Relaxed crystal structures

YCu3Co4O12 (Im-3), relaxed in r2SCAN+U:
{"group": "Im-3", "cell": {"a": 7.09}, "sites": [["Y", "2a", 0, 0, 0], ["Cu", "6b", 0, 0.5, 0.5], ["Co", "8c", 0.25, 0.25, 0.25], ["O", "24g", 0, 0.1727, 0.3053]]}

YCoO3 (Pnma), relaxed in r2SCAN+U:
{"group": "Pbnm", "cell": {"a": 5.146, "b": 5.403, "c": 7.371}, "sites": [["Y", "4c", 0.9826, 0.0676, 0.25], ["Co", "4b", 0.5, 0, 0], ["O", "4c", 0.0961, 0.4738, 0.25], ["O", "8d", 0.6957, 0.2995, 0.0488]]}

Co2O3 (R-3c), relaxed in r2SCAN+U:
{"group": "R-3c", "cell": {"a": 4.767, "c": 12.938}, "sites": [["Co", "12c", 0, 0, 0.1528], ["O", "18e", 0.3028, 0, 0.25]]}

Y4CuCo3O12 (P-1), relaxed in r2SCAN+U:
{"group": "P-1", "cell": {"a": 5.174, "b": 5.469, "c": 7.402, "alpha": 89.99, "beta": 90, "gamma": 90.03}, "sites": [["Y", "2i", 0.9816, 0.0706, 0.2496], ["Y", "2i", 0.5183, 0.57, 0.2493], ["Cu", "1f", 0.5, 0, 0.5], ["Co", "1g", 0, 0.5, 0.5], ["Co", "1d", 0.5, 0, 0], ["Co", "1c", 0, 0.5, 0], ["O", "2i", 0.0996, 0.4703, 0.2493], ["O", "2i", 0.4001, 0.9708, 0.2461], ["O", "2i", 0.6951, 0.3005, 0.0507], ["O", "2i", 0.8115, 0.7971, 0.4492], ["O", "2i", 0.6976, 0.3059, 0.4497], ["O", "2i", 0.805, 0.7997, 0.0506]]}

Co5O6 (C2/m), relaxed in r2SCAN+U:
{"group": "C2/m", "cell": {"a": 5.098, "b": 9.078, "c": 5.041, "beta": 107.67}, "sites": [["Co", "4g", 0, 0.1633, 0], ["Co", "2c", 0, 0, 0.5], ["Co", "4h", 0, 0.6567, 0.5], ["O", "4i", 0.2356, 0, 0.2527], ["O", "8j", 0.2814, 0.3176, 0.2488]]}

Cu4Co5O9 (P1), relaxed in r2SCAN+U:
{"group": "P1", "cell": {"a": 2.847, "b": 2.855, "c": 25.059, "alpha": 89.03, "beta": 89.33, "gamma": 60.31}, "sites": [["Cu", "1a", 0, 0, 0], ["Cu", "1a", 0.018, 0.0567, 0.552], ["Cu", "1a", 0.3426, 0.3595, 0.776], ["Cu", "1a", 0.6907, 0.7548, 0.328], ["Co", "1a", 0.0099, 0.0892, 0.2166], ["Co", "1a", 0.3557, 0.4052, 0.44], ["Co", "1a", 0.6626, 0.6563, 0.1119], ["Co", "1a", 0.6715, 0.6792, 0.888], ["Co", "1a", 0.6804, 0.7081, 0.664], ["O", "1a", 0.0033, 0.0087, 0.9269], ["O", "1a", 0.0153, 0.0474, 0.6254], ["O", "1a", 0.0207, 0.0658, 0.4789], ["O", "1a", 0.327, 0.3109, 0.1528], ["O", "1a", 0.3396, 0.3499, 0.8494], ["O", "1a", 0.3455, 0.3687, 0.7029], ["O", "1a", 0.6829, 0.7672, 0.2548], ["O", "1a", 0.6906, 0.7445, 0.4014], ["O", "1a", 0.9968, 0.9935, 0.0734]]}

Y2CuCoO6 (P21/c), relaxed in r2SCAN+U:
{"group": "P2_1/c", "cell": {"a": 7.37, "b": 5.207, "c": 5.639, "beta": 90.24}, "sites": [["Y", "4e", 0.25, 0.0205, 0.578], ["Cu", "2a", 0, 0, 0], ["Co", "2b", 0.5, 0, 0], ["O", "4e", 0.0514, 0.1932, 0.3025], ["O", "4e", 0.253, 0.6059, 0.4663], ["O", "4e", 0.4482, 0.2029, 0.3174]]}

Y2CuCoO6 (P21/m), relaxed in r2SCAN+U:
{"group": "P2_1/m", "cell": {"a": 5.18, "b": 7.421, "c": 5.502, "beta": 90.08}, "sites": [["Y", "2e", 0.0188, 0.25, 0.5727], ["Y", "2e", 0.4815, 0.25, 0.073], ["Cu", "2a", 0, 0, 0], ["Co", "2d", 0.5, 0, 0.5], ["O", "2e", 0.602, 0.25, 0.4692], ["O", "2e", 0.9014, 0.25, 0.9718], ["O", "4f", 0.1975, 0.051, 0.3068], ["O", "4f", 0.3124, 0.0515, 0.7974]]}

Co3O4 (Fd-3m), relaxed in r2SCAN+U:
{"group": "Fd-3m", "origin": 2, "cell": {"a": 8.084}, "sites": [["Co", "8a", 0.125, 0.125, 0.125], ["Co", "16d", 0.5, 0.5, 0.5], ["O", "32e", 0.2639, 0.2639, 0.2639]]}
